Relaxed surfaces of Ba2CoWO6 (Fm-3m)

Miller indices refer to the conventional cell with roughly a = 8.1 Å. A slab's termination, or an adsorbate's site, needn't be the most stable one. Unless it was free, the lattice is the bulk crystal's, which may come from another functional.

A (111) slab with OH added as an adsorbate (Ba8Co4HO25W4, net moment 3 μB), relaxed in r2SCAN+U with the first 11 atoms held:
42
Lattice="5.7496 0 0 0.0155 9.9497 0 0 0 25.1784" pbc="T T F"
Co 0.017 9.934 7.268
O 5.751 1.771 7.763
Ba 5.754 6.534 7.82
O 1.553 9.084 7.773
O 4.238 9.07 7.772
Ba 2.871 1.778 7.932
O 1.359 4.11 7.927
O 4.385 4.116 7.94
O 2.891 6.75 7.925
W 5.751 3.37 8.893
W 2.888 8.247 8.961
O 2.891 9.893 10.042
O 1.367 2.485 10.063
O 4.395 2.474 10.057
O 5.756 4.918 10.107
Ba 2.872 4.953 10.086
O 1.5 7.537 10.076
O 4.28 7.54 10.08
Ba 0.001 0.048 10.35
Co 2.881 1.675 11.325
Co 5.759 6.642 11.342
Ba 0.008 3.285 12.337
O 2.911 3.426 12.471
O 4.385 0.836 12.608
O 1.367 0.851 12.612
O 1.478 5.745 12.621
O 4.256 5.802 12.633
Ba 2.889 8.321 12.595
O 0.034 8.396 12.596
W 2.886 4.988 13.656
W 0.022 9.923 13.779
O 1.575 3.91 14.712
O 4.252 4.052 14.739
Ba 2.894 1.548 14.781
O 2.811 6.374 14.84
O 1.374 9.223 14.785
O 4.424 9.179 14.767
O 5.719 1.679 14.896
Ba 5.721 6.739 15.002
Co 0.035 3.41 15.508
O 0.139 4.598 16.886
H 1.069 4.654 17.143

A (111) slab with OH added as an adsorbate (Ba8Co4HO25W4, net moment 3 μB), relaxed in r2SCAN+U with the first 11 atoms held:
42
Lattice="5.7496 0 0 0.0155 9.9497 0 0 0 25.1784" pbc="T T F"
Co 0.017 9.934 7.268
O 5.751 1.771 7.763
Ba 5.754 6.534 7.82
O 1.553 9.084 7.773
O 4.238 9.07 7.772
Ba 2.871 1.778 7.932
O 1.359 4.11 7.927
O 4.385 4.116 7.94
O 2.891 6.75 7.925
W 5.751 3.37 8.893
W 2.888 8.247 8.961
O 1.495 7.555 10.05
O 2.873 0.004 10.07
O 4.347 2.446 10.067
O 1.426 2.453 10.074
O 0.012 4.882 10.084
Ba 2.873 4.946 10.139
O 4.278 7.565 10.057
Ba 0 0.044 10.336
Co 2.877 1.67 11.292
Co 0.016 6.645 11.355
O 2.888 3.299 12.347
Ba 5.753 3.31 12.368
O 1.43 0.873 12.485
O 4.299 0.865 12.469
O 1.5 5.751 12.506
O 4.235 5.773 12.495
O 0.024 8.432 12.524
Ba 2.9 8.317 12.558
W 2.883 5 13.647
W 0.029 9.946 13.751
O 1.553 4.036 14.603
O 4.25 4.094 14.599
Ba 2.896 1.631 14.677
O 2.859 6.446 14.72
O 1.378 9.219 14.697
O 4.422 9.204 14.689
O 5.736 1.638 14.755
Ba 5.732 6.673 14.987
Co 0.031 3.416 15.629
O 5.71 4.74 16.984
H 0.69 4.742 17.608

A (111) slab with OH added as an adsorbate (Ba8Co4HO25W4, net moment 1 μB), relaxed in r2SCAN+U with the first 11 atoms held:
42
Lattice="5.7496 0 0 0.0155 9.9497 0 0 0 25.1784" pbc="T T F"
Co 0.017 9.934 7.268
O 5.751 1.771 7.763
Ba 5.754 6.534 7.82
O 1.553 9.084 7.773
O 4.238 9.07 7.772
Ba 2.871 1.778 7.932
O 1.359 4.11 7.927
O 4.385 4.116 7.94
O 2.891 6.75 7.925
W 5.751 3.37 8.893
W 2.888 8.247 8.961
O 4.456 2.448 10.042
O 1.477 2.429 10.088
O 0.025 4.882 10.097
Ba 2.855 4.943 10.136
O 1.497 7.559 10.06
O 4.273 7.556 10.066
O 2.884 9.948 10.077
Ba 5.712 0.02 10.383
Co 2.854 1.651 11.292
Co 5.718 6.618 11.377
O 2.825 3.257 12.35
Ba 5.694 3.258 12.377
O 4.141 0.833 12.476
O 1.438 5.705 12.532
O 4.162 5.721 12.517
O 1.204 0.774 12.628
Ba 2.838 8.273 12.576
O 5.679 8.356 12.592
W 2.811 4.952 13.672
W 5.719 9.859 13.856
O 1.477 3.962 14.6
O 4.179 4.037 14.616
Ba 2.831 1.57 14.716
O 4.238 9.167 14.677
O 2.786 6.376 14.766
O 1.232 9.087 14.85
O 5.619 1.548 14.861
Ba 5.633 6.598 15.016
Co 5.709 3.345 15.651
O 5.667 4.67 17.009
H 0.665 4.674 17.613

A (111) slab with OH added as an adsorbate (Ba8Co4HO25W4, net moment 1 μB), relaxed in r2SCAN+U with the first 11 atoms held:
42
Lattice="5.7496 0 0 0.0155 9.9497 0 0 0 25.1784" pbc="T T F"
Co 0.017 9.934 7.268
O 5.751 1.771 7.763
Ba 5.754 6.534 7.82
O 1.553 9.084 7.773
O 4.238 9.07 7.772
Ba 2.871 1.778 7.932
O 1.359 4.11 7.927
O 4.385 4.116 7.94
O 2.891 6.75 7.925
W 5.751 3.37 8.893
W 2.888 8.247 8.961
O 2.905 9.92 10.035
O 4.318 2.434 10.089
O 1.364 2.471 10.067
O 5.746 4.88 10.097
Ba 2.878 4.977 10.136
O 1.495 7.552 10.064
O 4.283 7.555 10.066
Ba 0.006 0.031 10.358
Co 2.865 1.7 11.335
Co 0.035 6.658 11.369
Ba 0.035 3.347 12.393
O 2.953 3.408 12.4
O 1.587 0.923 12.458
O 1.532 5.785 12.534
O 4.282 5.828 12.539
O 4.475 0.859 12.596
Ba 2.909 8.306 12.586
O 0.071 8.454 12.59
W 2.928 5.022 13.671
W 0.017 9.93 13.849
O 1.591 4.05 14.629
O 4.306 4.143 14.645
Ba 2.917 1.668 14.744
O 1.505 9.299 14.678
O 0.053 1.643 14.824
O 2.875 6.478 14.752
O 4.504 9.167 14.846
Ba 0.03 6.633 15.024
Co 0.081 3.421 15.674
O 5.734 4.71 17.059
H 0.705 4.727 17.695

A (111) slab with OH added as an adsorbate (Ba8Co4HO25W4, net moment 3 μB), relaxed in r2SCAN+U with the first 11 atoms held:
42
Lattice="5.7496 0 0 0.0155 9.9497 0 0 0 25.1784" pbc="T T F"
Co 0.017 9.934 7.268
O 5.751 1.771 7.763
Ba 5.754 6.534 7.82
O 1.553 9.084 7.773
O 4.238 9.07 7.772
Ba 2.871 1.778 7.932
O 1.359 4.11 7.927
O 4.385 4.116 7.94
O 2.891 6.75 7.925
W 5.751 3.37 8.893
W 2.888 8.247 8.961
O 2.876 0.004 10.074
O 1.381 2.459 10.056
O 4.381 2.451 10.051
O 0.01 4.9 10.098
Ba 2.872 4.945 10.122
O 1.502 7.557 10.066
O 4.272 7.562 10.071
Ba 0 0.026 10.357
Co 2.881 1.67 11.347
Co 0.013 6.619 11.372
O 2.892 3.223 12.338
Ba 0.007 3.265 12.377
O 1.404 0.783 12.547
O 4.349 0.774 12.542
O 1.508 5.679 12.565
O 4.227 5.714 12.554
O 0.025 8.35 12.573
Ba 2.898 8.288 12.581
W 2.885 4.971 13.721
W 0.027 9.898 13.795
O 1.579 3.924 14.619
O 4.232 3.992 14.616
O 4.421 9.14 14.745
Ba 2.897 1.529 14.757
O 5.741 1.598 14.789
O 2.856 6.385 14.813
O 1.381 9.153 14.752
Ba 5.734 6.679 14.993
Co 0.041 3.374 15.62
O 5.732 4.739 16.903
H 0.747 4.716 17.487

A (111) slab with OH added as an adsorbate (Ba8Co4HO25W4, net moment 1 μB), relaxed in r2SCAN+U with the first 11 atoms held:
42
Lattice="5.7496 0 0 0.0155 9.9497 0 0 0 25.1784" pbc="T T F"
Co 0.017 9.934 7.268
O 5.751 1.771 7.763
Ba 5.754 6.534 7.82
O 1.553 9.084 7.773
O 4.238 9.07 7.772
Ba 2.871 1.778 7.932
O 1.359 4.11 7.927
O 4.385 4.116 7.94
O 2.891 6.75 7.925
W 5.751 3.37 8.893
W 2.888 8.247 8.961
O 2.891 9.898 10.039
O 1.356 2.489 10.063
O 4.401 2.481 10.058
O 0.008 4.971 10.112
Ba 2.877 4.959 10.108
O 1.493 7.53 10.065
O 4.283 7.529 10.068
Ba 5.747 0.032 10.368
Co 2.878 1.652 11.293
Co 5.758 6.659 11.424
Ba 0.008 3.306 12.351
O 2.89 3.343 12.438
O 0.015 8.177 12.447
O 1.485 5.715 12.506
O 4.266 5.731 12.502
O 1.338 0.765 12.628
O 4.406 0.756 12.621
Ba 2.882 8.254 12.587
W 2.888 4.923 13.652
W 5.747 0.045 13.892
O 1.54 3.985 14.635
O 4.252 4.029 14.637
Ba 2.882 1.6 14.72
O 2.865 6.386 14.724
O 1.351 9.06 14.693
O 4.424 9.053 14.687
O 5.733 1.54 14.993
Ba 5.739 6.658 15.014
Co 0.031 3.431 15.699
O 5.699 4.726 17.069
H 0.681 4.732 17.694

A (111) slab with OH added as an adsorbate (Ba8Co4HO25W4, net moment 1 μB), relaxed in r2SCAN+U with the first 11 atoms held:
42
Lattice="5.7496 0 0 0.0155 9.9497 0 0 0 25.1784" pbc="T T F"
Co 0.017 9.934 7.268
O 5.751 1.771 7.763
Ba 5.754 6.534 7.82
O 1.553 9.084 7.773
O 4.238 9.07 7.772
Ba 2.871 1.778 7.932
O 1.359 4.11 7.927
O 4.385 4.116 7.94
O 2.891 6.75 7.925
W 5.751 3.37 8.893
W 2.888 8.247 8.961
O 1.366 2.48 10.065
O 4.393 2.475 10.062
O 0.011 4.913 10.102
Ba 2.872 4.954 10.085
O 1.496 7.542 10.071
O 4.282 7.543 10.076
O 2.893 9.893 10.051
Ba 0.001 0.055 10.353
Co 2.878 1.672 11.33
Co 5.758 6.634 11.331
Ba 0.005 3.294 12.343
O 2.884 3.409 12.488
O 1.36 0.845 12.638
O 4.394 0.844 12.641
O 1.501 5.781 12.581
O 4.252 5.798 12.582
Ba 2.896 8.307 12.589
O 0.02 8.382 12.599
W 2.884 4.996 13.638
W 0.02 9.875 13.785
O 1.507 4.029 14.688
O 4.271 4.056 14.686
Ba 2.883 1.557 14.763
O 2.867 6.379 14.827
O 1.378 9.189 14.788
O 4.414 9.168 14.78
O 5.743 1.629 14.982
Ba 5.755 6.671 15.025
Co 0.011 3.35 15.565
O 5.725 4.452 17.056
H 0.752 4.371 17.618

A (111) slab with OH added as an adsorbate (Ba8Co4HO25W4, net moment 1 μB), relaxed in r2SCAN+U with the first 11 atoms held:
42
Lattice="5.7496 0 0 0.0155 9.9497 0 0 0 25.1784" pbc="T T F"
Co 0.017 9.934 7.268
O 5.751 1.771 7.763
Ba 5.754 6.534 7.82
O 1.553 9.084 7.773
O 4.238 9.07 7.772
Ba 2.871 1.778 7.932
O 1.359 4.11 7.927
O 4.385 4.116 7.94
O 2.891 6.75 7.925
W 5.751 3.37 8.893
W 2.888 8.247 8.961
O 2.876 0.005 10.084
O 4.381 2.449 10.052
O 1.38 2.456 10.057
O 0.011 4.898 10.098
Ba 2.873 4.945 10.117
O 1.501 7.559 10.063
O 4.272 7.565 10.07
Ba 5.749 0.026 10.364
Co 2.88 1.67 11.349
Co 0.014 6.619 11.372
O 2.89 3.222 12.334
Ba 0.007 3.266 12.369
O 1.515 5.688 12.547
O 4.226 5.72 12.538
O 1.398 0.787 12.568
O 4.354 0.778 12.563
O 0.025 8.345 12.572
Ba 2.899 8.286 12.579
W 2.885 4.982 13.708
W 0.026 9.879 13.808
O 1.566 3.947 14.597
O 4.24 4.002 14.593
O 4.417 9.112 14.746
Ba 2.894 1.525 14.757
O 2.862 6.389 14.807
O 1.381 9.125 14.754
O 5.741 1.55 14.851
Ba 5.735 6.667 15.033
Co 0.033 3.352 15.631
O 5.703 4.684 16.982
H 0.671 4.671 17.621

A (111) slab with O added as an adsorbate (Ba8Co4O25W4, net moment 2 μB), relaxed in r2SCAN+U with the first 11 atoms held:
41
Lattice="5.7496 0 0 0.0155 9.9497 0 0 0 25.1784" pbc="T T F"
Co 0.017 9.934 7.268
O 5.751 1.771 7.763
Ba 5.754 6.534 7.82
O 1.553 9.084 7.773
O 4.238 9.07 7.772
Ba 2.871 1.778 7.932
O 1.359 4.11 7.927
O 4.385 4.116 7.94
O 2.891 6.75 7.925
W 5.751 3.37 8.893
W 2.888 8.247 8.961
O 2.893 9.888 10.049
O 1.367 2.479 10.058
O 4.391 2.474 10.054
O 0.011 4.917 10.113
Ba 2.874 4.955 10.065
O 1.497 7.537 10.07
O 4.278 7.535 10.076
Ba 0.001 0.043 10.361
Co 2.878 1.668 11.334
Co 5.758 6.669 11.351
Ba 5.753 3.261 12.33
O 2.886 3.438 12.447
O 1.375 0.838 12.627
O 4.382 0.838 12.626
O 1.506 5.81 12.646
O 0.018 8.399 12.575
Ba 2.896 8.352 12.58
O 4.261 5.809 12.653
W 2.881 4.99 13.625
W 0.019 9.929 13.806
O 1.494 3.865 14.614
O 4.26 3.86 14.626
O 1.37 9.147 14.766
O 4.418 9.148 14.766
Ba 2.878 1.513 14.85
O 0.007 1.623 14.926
O 2.882 6.217 14.953
Ba 0.019 6.745 15.062
Co 0.005 3.441 15.509
O 0.013 4.475 16.766

A (111) slab with O added as an adsorbate (Ba8Co4O25W4), relaxed in r2SCAN+U with the first 11 atoms held:
41
Lattice="5.7496 0 0 0.0155 9.9497 0 0 0 25.1784" pbc="T T F"
Co 0.017 9.934 7.268
O 5.751 1.771 7.763
Ba 5.754 6.534 7.82
O 1.553 9.084 7.773
O 4.238 9.07 7.772
Ba 2.871 1.778 7.932
O 1.359 4.11 7.927
O 4.385 4.116 7.94
O 2.891 6.75 7.925
W 5.751 3.37 8.893
W 2.888 8.247 8.961
O 1.367 2.472 10.056
O 4.392 2.468 10.053
O 0.012 4.913 10.105
Ba 2.873 4.954 10.081
O 1.496 7.541 10.071
O 4.28 7.54 10.078
O 2.893 9.891 10.058
Ba 0.002 0.058 10.347
Co 2.879 1.679 11.341
Co 5.759 6.637 11.339
Ba 0.006 3.285 12.34
O 2.882 3.43 12.417
O 1.367 0.851 12.64
O 4.393 0.854 12.642
O 1.512 5.806 12.614
O 4.264 5.8 12.62
Ba 2.897 8.308 12.584
O 0.019 8.394 12.578
W 2.885 4.976 13.641
W 0.02 9.88 13.774
O 1.502 3.921 14.6
O 4.254 3.912 14.609
Ba 2.879 1.529 14.826
O 1.373 9.172 14.775
O 4.418 9.168 14.772
O 2.887 6.288 14.891
O 0.008 1.638 14.987
Ba 0.021 6.675 15.063
Co 0.006 3.369 15.552
O 0.01 4.471 16.761

A (111) slab with O added as an adsorbate (Ba8Co4O25W4, net moment 2 μB), relaxed in r2SCAN+U with the first 11 atoms held:
41
Lattice="5.7496 0 0 0.0155 9.9497 0 0 0 25.1784" pbc="T T F"
Co 0.017 9.934 7.268
O 5.751 1.771 7.763
Ba 5.754 6.534 7.82
O 1.553 9.084 7.773
O 4.238 9.07 7.772
Ba 2.871 1.778 7.932
O 1.359 4.11 7.927
O 4.385 4.116 7.94
O 2.891 6.75 7.925
W 5.751 3.37 8.893
W 2.888 8.247 8.961
O 4.449 2.446 10.034
O 1.469 2.423 10.084
O 0.028 4.88 10.096
Ba 2.86 4.946 10.124
O 1.494 7.559 10.058
O 4.272 7.559 10.073
O 2.882 9.947 10.078
Ba 5.715 0.021 10.391
Co 2.858 1.654 11.291
Co 5.725 6.609 11.381
O 2.815 3.271 12.331
Ba 5.699 3.248 12.366
O 4.133 0.848 12.479
O 1.471 5.729 12.512
O 4.182 5.714 12.502
Ba 2.857 8.265 12.59
O 5.678 8.363 12.617
O 1.202 0.772 12.659
W 2.822 4.94 13.644
W 5.737 9.831 13.878
O 1.443 3.988 14.558
O 4.185 3.972 14.562
Ba 2.831 1.575 14.747
O 4.229 9.211 14.693
O 2.84 6.347 14.764
O 5.658 1.567 14.897
O 1.233 9.063 14.886
Ba 5.686 6.519 15.146
Co 5.692 3.332 15.666
O 5.69 4.471 16.905

A (111) slab with O added as an adsorbate (Ba8Co4O25W4), relaxed in r2SCAN+U with the first 11 atoms held:
41
Lattice="5.7496 0 0 0.0155 9.9497 0 0 0 25.1784" pbc="T T F"
Co 0.017 9.934 7.268
O 5.751 1.771 7.763
Ba 5.754 6.534 7.82
O 1.553 9.084 7.773
O 4.238 9.07 7.772
Ba 2.871 1.778 7.932
O 1.359 4.11 7.927
O 4.385 4.116 7.94
O 2.891 6.75 7.925
W 5.751 3.37 8.893
W 2.888 8.247 8.961
O 2.88 9.916 10.043
O 1.439 2.433 10.089
O 4.397 2.46 10.06
O 0.027 4.876 10.096
Ba 2.867 4.978 10.118
O 1.486 7.553 10.058
O 4.278 7.559 10.072
Ba 5.748 0.035 10.361
Co 2.901 1.706 11.339
Co 5.737 6.659 11.374
Ba 5.727 3.344 12.381
O 2.819 3.419 12.371
O 4.17 0.926 12.465
O 1.485 5.833 12.524
O 4.214 5.812 12.511
O 1.277 0.871 12.628
Ba 2.88 8.313 12.594
O 5.705 8.471 12.601
W 2.841 5.024 13.64
W 0.021 9.92 13.858
O 1.456 4.102 14.589
O 4.205 4.058 14.572
O 4.28 9.315 14.694
Ba 2.847 1.674 14.775
O 2.879 6.444 14.765
O 5.69 1.669 14.856
O 1.277 9.173 14.867
Ba 5.711 6.587 15.163
Co 5.708 3.423 15.676
O 5.692 4.535 16.939

A (111) slab with O added as an adsorbate (Ba8Co4O25W4, net moment 4 μB), relaxed in r2SCAN+U with the first 11 atoms held:
41
Lattice="5.7496 0 0 0.0155 9.9497 0 0 0 25.1784" pbc="T T F"
Co 0.017 9.934 7.268
O 5.751 1.771 7.763
Ba 5.754 6.534 7.82
O 1.553 9.084 7.773
O 4.238 9.07 7.772
Ba 2.871 1.778 7.932
O 1.359 4.11 7.927
O 4.385 4.116 7.94
O 2.891 6.75 7.925
W 5.751 3.37 8.893
W 2.888 8.247 8.961
O 2.88 0.006 10.073
O 1.381 2.461 10.055
O 4.38 2.457 10.051
O 0.012 4.904 10.098
Ba 2.873 4.939 10.105
O 1.504 7.561 10.068
O 4.269 7.561 10.074
Ba 0 0.014 10.353
Co 2.877 1.653 11.357
Co 0.012 6.629 11.38
O 2.882 3.233 12.344
Ba 0.006 3.24 12.357
O 1.416 0.768 12.528
O 4.342 0.77 12.53
O 4.231 5.684 12.547
O 1.53 5.685 12.552
Ba 2.901 8.289 12.611
O 0.017 8.353 12.577
W 2.882 4.95 13.672
W 0.023 9.924 13.8
O 1.521 3.908 14.587
O 4.243 3.91 14.591
O 0.009 1.633 14.727
Ba 2.882 1.517 14.826
O 2.885 6.326 14.809
O 1.374 9.168 14.761
O 4.421 9.17 14.762
Ba 0.019 6.737 15.119
Co 0.009 3.527 15.549
O 0.012 4.709 16.708

A (111) slab with O added as an adsorbate (Ba8Co4O25W4), relaxed in r2SCAN+U with the first 11 atoms held:
41
Lattice="5.7496 0 0 0.0155 9.9497 0 0 0 25.1784" pbc="T T F"
Co 0.017 9.934 7.268
O 5.751 1.771 7.763
Ba 5.754 6.534 7.82
O 1.553 9.084 7.773
O 4.238 9.07 7.772
Ba 2.871 1.778 7.932
O 1.359 4.11 7.927
O 4.385 4.116 7.94
O 2.891 6.75 7.925
W 5.751 3.37 8.893
W 2.888 8.247 8.961
O 2.892 9.892 10.048
O 1.358 2.478 10.057
O 4.401 2.472 10.053
O 0.01 4.965 10.11
Ba 2.878 4.963 10.094
O 1.49 7.532 10.064
O 4.284 7.526 10.068
Ba 5.748 0.036 10.372
Co 2.875 1.652 11.295
Co 5.754 6.676 11.43
Ba 5.754 3.306 12.341
O 2.883 3.356 12.414
O 1.499 5.737 12.496
O 4.265 5.731 12.494
O 5.76 8.178 12.455
O 1.342 0.767 12.642
O 4.41 0.764 12.64
Ba 2.885 8.269 12.603
W 2.88 4.931 13.618
W 5.748 0.071 13.913
O 1.51 3.975 14.585
O 4.245 3.971 14.591
O 2.89 6.358 14.736
O 1.347 9.071 14.709
O 4.429 9.078 14.712
Ba 2.875 1.605 14.773
O 0.003 1.58 15
Ba 0.012 6.69 15.109
Co 5.752 3.518 15.699
O 0.013 4.639 16.948

A (111) slab with O added as an adsorbate (Ba8Co4O25W4, net moment 4 μB), relaxed in r2SCAN+U with the first 11 atoms held:
41
Lattice="5.7496 0 0 0.0155 9.9497 0 0 0 25.1784" pbc="T T F"
Co 0.017 9.934 7.268
O 5.751 1.771 7.763
Ba 5.754 6.534 7.82
O 1.553 9.084 7.773
O 4.238 9.07 7.772
Ba 2.871 1.778 7.932
O 1.359 4.11 7.927
O 4.385 4.116 7.94
O 2.891 6.75 7.925
W 5.751 3.37 8.893
W 2.888 8.247 8.961
O 1.491 7.56 10.049
O 2.877 0.002 10.077
O 1.421 2.448 10.071
O 4.341 2.444 10.067
O 0.013 4.878 10.081
Ba 2.873 4.947 10.126
O 4.275 7.565 10.061
Ba 5.749 0.046 10.344
Co 2.882 1.671 11.295
Co 0.014 6.65 11.359
O 2.879 3.311 12.328
Ba 0.007 3.304 12.357
O 1.433 0.877 12.5
O 4.302 0.883 12.494
O 1.523 5.776 12.482
O 4.239 5.774 12.475
O 0.014 8.448 12.545
Ba 2.901 8.325 12.573
W 2.883 4.998 13.617
W 0.025 9.945 13.768
O 1.512 4.056 14.545
O 4.249 4.05 14.548
Ba 2.883 1.641 14.707
O 2.89 6.42 14.724
O 1.372 9.23 14.723
O 4.414 9.241 14.715
O 0.008 1.673 14.789
Ba 0.016 6.628 15.103
Co 0.008 3.425 15.638
O 0.01 4.562 16.88

A (111) slab with O added as an adsorbate (Ba8Co4O25W4, net moment 2 μB), relaxed in r2SCAN+U with the first 11 atoms held:
41
Lattice="5.7496 0 0 0.0155 9.9497 0 0 0 25.1784" pbc="T T F"
Co 0.017 9.934 7.268
O 5.751 1.771 7.763
Ba 5.754 6.534 7.82
O 1.553 9.084 7.773
O 4.238 9.07 7.772
Ba 2.871 1.778 7.932
O 1.359 4.11 7.927
O 4.385 4.116 7.94
O 2.891 6.75 7.925
W 5.751 3.37 8.893
W 2.888 8.247 8.961
O 4.383 2.449 10.048
O 2.878 0.003 10.082
O 1.377 2.454 10.051
O 0.013 4.901 10.098
Ba 2.874 4.945 10.108
O 1.5 7.56 10.065
O 4.27 7.562 10.074
Ba 0 0.026 10.361
Co 2.878 1.667 11.359
Co 0.014 6.624 11.381
O 2.881 3.239 12.309
Ba 0.006 3.258 12.346
O 4.238 5.699 12.55
O 1.405 0.789 12.559
O 4.354 0.79 12.561
O 1.527 5.698 12.553
Ba 2.901 8.295 12.597
O 0.02 8.362 12.58
W 2.885 4.969 13.691
W 0.024 9.902 13.801
O 1.56 3.906 14.571
O 4.204 3.903 14.573
Ba 2.883 1.525 14.832
O 0.009 1.603 14.822
O 2.888 6.35 14.818
O 1.377 9.154 14.761
O 4.42 9.153 14.76
Ba 0.019 6.713 15.145
Co 0.009 3.421 15.535
O 0.01 4.633 16.699

A (111) slab with O added as an adsorbate (Ba8Co4O25W4), relaxed in r2SCAN+U with the first 11 atoms held:
41
Lattice="5.7496 0 0 0.0155 9.9497 0 0 0 25.1784" pbc="T T F"
Co 0.017 9.934 7.268
O 5.751 1.771 7.763
Ba 5.754 6.534 7.82
O 1.553 9.084 7.773
O 4.238 9.07 7.772
Ba 2.871 1.778 7.932
O 1.359 4.11 7.927
O 4.385 4.116 7.94
O 2.891 6.75 7.925
W 5.751 3.37 8.893
W 2.888 8.247 8.961
O 4.384 2.445 10.046
O 2.878 0.002 10.093
O 1.378 2.449 10.05
O 0.013 4.897 10.097
Ba 2.874 4.947 10.105
O 1.499 7.561 10.062
O 4.272 7.565 10.071
Ba 0 0.031 10.365
Co 2.876 1.67 11.356
Co 0.016 6.616 11.376
O 2.886 3.237 12.3
Ba 0.007 3.26 12.355
O 1.534 5.716 12.533
O 4.232 5.722 12.531
O 1.403 0.793 12.583
O 4.361 0.792 12.589
Ba 2.904 8.283 12.588
O 0.023 8.362 12.578
W 2.886 4.972 13.684
W 0.026 9.865 13.81
O 1.533 3.942 14.535
O 4.234 3.939 14.537
Ba 2.884 1.518 14.8
O 2.888 6.346 14.824
O 1.385 9.129 14.763
O 4.421 9.125 14.766
O 0.014 1.575 14.883
Ba 0.021 6.623 15.152
Co 0.01 3.352 15.633
O 0.013 4.514 16.851

A (111) slab with O2H added as an adsorbate (Ba8Co4HO26W4, net moment 1 μB), relaxed in r2SCAN+U with the first 11 atoms held:
43
Lattice="5.7496 0 0 0.0155 9.9497 0 0 0 25.1784" pbc="T T F"
Co 0.017 9.934 7.268
O 5.751 1.771 7.763
Ba 5.754 6.534 7.82
O 1.553 9.084 7.773
O 4.238 9.07 7.772
Ba 2.871 1.778 7.932
O 1.359 4.11 7.927
O 4.385 4.116 7.94
O 2.891 6.75 7.925
W 5.751 3.37 8.893
W 2.888 8.247 8.961
O 2.896 9.897 10.037
O 1.367 2.487 10.069
O 4.39 2.488 10.07
O 0.014 4.917 10.105
Ba 2.874 4.954 10.094
O 1.498 7.542 10.072
O 4.28 7.539 10.075
Ba 0 0.05 10.339
Co 2.877 1.665 11.332
Co 0.012 6.634 11.335
Ba 0.007 3.29 12.352
O 1.373 0.826 12.598
O 4.396 0.841 12.606
O 2.855 3.39 12.557
O 1.509 5.784 12.612
O 4.259 5.762 12.593
Ba 2.905 8.307 12.575
O 0.013 8.372 12.572
W 2.89 4.997 13.674
W 0.026 9.887 13.756
O 4.254 4.04 14.741
O 1.383 9.172 14.747
Ba 2.885 1.542 14.774
O 1.485 4.111 14.789
O 2.923 6.398 14.841
O 4.42 9.185 14.755
O 0.029 1.618 14.895
Ba 0.055 6.72 14.966
Co 5.754 3.316 15.569
O 5.567 3.757 17.348
H 4.272 5.137 17.448
O 5.238 5.177 17.368

A (111) slab with O2H added as an adsorbate (Ba8Co4HO26W4, net moment 3 μB), relaxed in r2SCAN+U with the first 11 atoms held:
43
Lattice="5.7496 0 0 0.0155 9.9497 0 0 0 25.1784" pbc="T T F"
Co 0.017 9.934 7.268
O 5.751 1.771 7.763
Ba 5.754 6.534 7.82
O 1.553 9.084 7.773
O 4.238 9.07 7.772
Ba 2.871 1.778 7.932
O 1.359 4.11 7.927
O 4.385 4.116 7.94
O 2.891 6.75 7.925
W 5.751 3.37 8.893
W 2.888 8.247 8.961
O 2.896 9.895 10.027
O 1.368 2.493 10.064
O 4.389 2.487 10.062
O 0.008 4.923 10.111
Ba 2.873 4.951 10.076
O 1.499 7.538 10.072
O 4.276 7.535 10.082
Ba 0.005 0.042 10.348
Co 2.88 1.661 11.314
Co 0.015 6.662 11.342
Ba 0.007 3.268 12.364
O 2.877 3.4 12.529
O 1.393 0.815 12.562
O 4.389 0.827 12.577
O 1.51 5.765 12.624
Ba 2.916 8.342 12.583
O 0.033 8.383 12.581
O 4.259 5.767 12.658
W 2.88 4.987 13.65
W 0.017 0.003 13.771
O 1.443 3.972 14.743
O 1.393 9.206 14.749
O 4.437 9.196 14.75
Ba 2.879 1.543 14.774
O 0.036 1.684 14.795
O 4.2 3.978 14.794
O 2.833 6.322 14.896
Ba 0.12 6.8 15.019
Co 5.717 3.418 15.572
H 3.824 5.227 16.436
O 5.485 4.438 17.011
O 4.535 5.524 17.045

A (111) slab with O2H added as an adsorbate (Ba8Co4HO26W4, net moment 1 μB), relaxed in r2SCAN+U with the first 11 atoms held:
43
Lattice="5.7496 0 0 0.0155 9.9497 0 0 0 25.1784" pbc="T T F"
Co 0.017 9.934 7.268
O 5.751 1.771 7.763
Ba 5.754 6.534 7.82
O 1.553 9.084 7.773
O 4.238 9.07 7.772
Ba 2.871 1.778 7.932
O 1.359 4.11 7.927
O 4.385 4.116 7.94
O 2.891 6.75 7.925
W 5.751 3.37 8.893
W 2.888 8.247 8.961
O 2.893 9.9 10.024
O 1.371 2.503 10.083
O 4.387 2.495 10.072
O 0.011 4.923 10.102
Ba 2.878 4.953 10.085
O 1.489 7.546 10.062
O 4.269 7.533 10.082
Ba 0.004 0.037 10.341
Co 2.881 1.656 11.338
Co 5.752 6.644 11.332
Ba 5.747 3.273 12.357
O 1.378 0.806 12.578
O 4.388 0.812 12.557
O 2.914 3.37 12.646
O 4.311 5.709 12.645
O 1.563 5.794 12.553
Ba 2.889 8.337 12.573
O 5.753 8.35 12.579
W 2.852 5.022 13.674
W 5.751 9.926 13.762
O 1.396 4.231 14.734
O 1.347 9.173 14.747
O 4.389 9.192 14.734
Ba 2.846 1.528 14.838
O 5.735 1.632 14.808
O 2.953 6.443 14.81
O 4.22 4.078 14.941
Ba 5.737 6.768 14.904
Co 5.727 3.346 15.597
O 1.8 2.745 17.377
O 0.473 3.337 17.366
H 2.342 3.53 17.546
